Relaxed structures: Pm-3m KTaO3(110) on P42/mnm SnO2(100)

2 cells of KTaO3(110) on 3 of SnO2(100), with [1-10] along [01-1]; the film is strained by +3.4% and −1.4% in the plane and −0.7% along its normal. The learned potential PET-MAD placed the film on the substrate, for up to three pairs of terminations. DFT then relaxed up to 6 Å on each side of the interface, with the rest of the substrate held and the rest of the film rigid, and the same atoms of each slab alone.

The interface (14 K, 90 O, 24 Sn and 14 Ta atoms), relaxed in r2SCAN+rVV10:
142
Lattice="3.2048 4.7519 0 -6.4097 4.7519 0 0 0 51.84" pbc="T T F"
O -0.001 1.725 6.572
O -3.206 6.477 6.572
O -0.001 6.477 6.572
Sn -1.603 2.321 7.606
Sn -4.808 7.073 7.606
Sn -1.603 7.073 7.606
O -3.205 3.425 8.466
O 0 3.425 8.466
O -3.205 8.177 8.466
O -4.809 5.725 9.123
O -1.604 5.725 9.123
O 1.601 5.725 9.123
Sn -0.001 0.005 10.008
Sn -3.206 4.757 10.008
Sn -0.001 4.757 10.008
O -4.809 3.822 10.916
O -1.604 3.822 10.916
O 1.601 3.822 10.916
O 0 1.451 11.467
O -3.205 6.203 11.467
O 0 6.203 11.467
Sn -1.602 2.376 12.38
Sn 1.602 2.376 12.38
Sn -1.602 7.128 12.38
O -3.205 3.299 13.304
O 0 3.3 13.304
O -3.205 8.052 13.304
O -4.807 5.676 13.832
O -1.602 5.676 13.832
O 1.602 5.676 13.832
Sn 0 0 14.756
Sn -3.205 4.752 14.756
Sn 0 4.752 14.756
O -4.807 3.828 15.68
O -1.602 3.828 15.68
O 1.602 3.828 15.68
O 0 1.452 16.209
O -3.205 6.204 16.209
O 0 6.204 16.209
Sn -1.602 2.376 17.132
Sn 1.602 2.376 17.132
Sn -1.602 7.128 17.132
O -3.205 3.299 18.055
O 0 3.3 18.055
O -3.205 8.052 18.055
O -4.807 5.676 18.584
O -1.602 5.676 18.584
O 1.602 5.676 18.584
Sn 0 0 19.508
Sn -3.205 4.752 19.508
Sn 0 4.752 19.508
O -4.81 3.848 20.437
O -1.604 3.821 20.414
O 1.606 3.821 20.423
O 0.017 1.44 20.945
O -3.182 6.204 20.977
O -0.038 6.204 20.964
Sn -1.611 2.352 21.833
Sn -4.781 7.093 21.876
Sn -1.628 7.196 21.918
O 0.03 3.251 22.726
O -3.19 3.332 22.76
O -3.269 8.104 22.858
O 1.583 5.649 23.245
O -4.763 5.658 23.409
O -1.599 5.822 23.397
Sn -0.008 4.699 24.102
Sn -3.156 4.681 24.279
Sn -0.021 0.105 24.358
O -1.498 3.818 24.995
O -1.853 8.325 25.256
O 1.406 4.531 25.559
O -0.094 1.68 25.651
O -3.442 5.242 26.162
O -2.84 2.371 26.968
K -4.429 7.304 27.088
Ta -1.207 1.346 27.15
Ta -4.426 3.825 27.16
K -1.177 4.884 27.259
O -6.043 4.719 27.462
O -0.435 2.52 28.442
O 1.163 4.832 28.488
O -1.954 7.13 28.464
O -3.574 4.79 28.64
K -2.792 2.517 29.921
Ta 0.432 3.729 29.936
Ta -2.775 6.098 29.911
O -4.39 7.245 29.898
K -5.975 4.894 29.988
O -1.17 4.854 29.98
O -0.377 2.472 31.29
O 1.235 4.862 31.313
O -1.973 7.275 31.306
O -3.571 4.895 31.358
Ta -1.164 1.332 32.718
O -2.767 2.52 32.718
Ta -4.369 3.708 32.718
O -5.971 4.896 32.718
K -1.164 4.896 32.718
K -4.369 7.272 32.718
O -0.363 2.52 34.117
O -3.568 4.896 34.117
O 1.239 4.896 34.117
O -1.966 7.272 34.117
K -2.767 2.52 35.515
Ta 0.438 3.708 35.515
K -5.971 4.896 35.515
O -1.164 4.896 35.515
Ta -2.767 6.084 35.515
O -4.369 7.272 35.515
O -0.363 2.52 36.913
O -3.568 4.896 36.913
O 1.239 4.896 36.913
O -1.966 7.272 36.913
Ta -1.164 1.332 38.311
O -2.767 2.52 38.311
Ta -4.369 3.708 38.311
O -5.971 4.896 38.311
K -1.164 4.896 38.311
K -4.369 7.272 38.311
O -0.363 2.52 39.709
O -3.568 4.896 39.709
O 1.239 4.896 39.709
O -1.966 7.272 39.709
K -2.782 2.53 41.064
Ta 0.419 3.786 41.112
K -5.987 4.906 41.064
O -1.169 4.878 41.078
Ta -2.786 6.162 41.112
O -4.374 7.254 41.078
O -0.413 2.416 42.405
O -3.618 4.792 42.405
O 1.104 4.668 42.666
O -2.101 7.044 42.666
Ta -1.124 1.414 43.779
Ta -4.329 3.79 43.779
O -2.892 2.315 43.855
O -6.097 4.691 43.855
K -1.169 4.772 44.431
K -4.374 7.148 44.431
O -0.471 2.247 45.221
O -3.676 4.622 45.221

The strained slab of Pm-3m KTaO3(110) alone (14 K, 42 O and 14 Ta atoms), relaxed in r2SCAN+rVV10:
70
Lattice="3.2048 4.7519 0 -6.4097 4.7519 0 0 0 33.6" pbc="T T F"
O -0.601 2.106 7.1
O -3.806 4.482 7.1
K -1.298 4.65 7.891
K -4.502 7.026 7.891
Ta -1.249 1.291 8.549
Ta -4.454 3.667 8.549
O 0.184 6.935 8.476
O -3.02 9.312 8.476
O 0.966 4.524 9.622
O -2.238 6.899 9.621
O -0.543 2.288 9.929
O -3.748 4.664 9.929
Ta 0.323 3.657 11.197
O -1.289 4.761 11.236
Ta -2.882 6.033 11.197
O -4.494 7.137 11.236
K -2.892 2.419 11.257
K -6.096 4.795 11.257
O -0.48 2.401 12.622
O -3.685 4.777 12.622
O 1.14 4.807 12.554
O -2.064 7.183 12.554
Ta -1.265 1.251 14.002
O -2.868 2.439 14.002
Ta -4.47 3.627 14.002
O -6.073 4.815 14.002
K -1.265 4.815 14.002
K -4.47 7.191 14.002
O -0.464 2.439 15.4
O -3.669 4.815 15.4
O 1.138 4.815 15.4
O -2.067 7.191 15.4
K -2.868 2.439 16.798
Ta 0.337 3.627 16.798
K -6.073 4.815 16.798
O -1.265 4.815 16.798
Ta -2.868 6.003 16.798
O -4.47 7.191 16.798
O -0.464 2.439 18.197
O -3.669 4.815 18.197
O 1.138 4.815 18.197
O -2.067 7.191 18.197
Ta -1.265 1.251 19.595
O -2.868 2.439 19.595
Ta -4.47 3.627 19.595
O -6.073 4.815 19.595
K -1.265 4.815 19.595
K -4.47 7.191 19.595
O -0.464 2.439 20.993
O -3.669 4.815 20.993
O 1.138 4.815 20.993
O -2.067 7.191 20.993
K -2.883 2.449 22.347
K -6.088 4.825 22.347
Ta 0.318 3.705 22.395
O -1.271 4.797 22.361
Ta -2.887 6.081 22.395
O -4.475 7.173 22.361
O -0.514 2.335 23.689
O -3.719 4.711 23.689
O 1.002 4.586 23.95
O -2.202 6.962 23.95
Ta -1.225 1.333 25.062
O -2.993 2.233 25.139
Ta -4.43 3.709 25.062
O -6.198 4.609 25.139
K -1.271 4.691 25.715
K -4.475 7.067 25.715
O -0.572 2.165 26.505
O -3.777 4.541 26.505
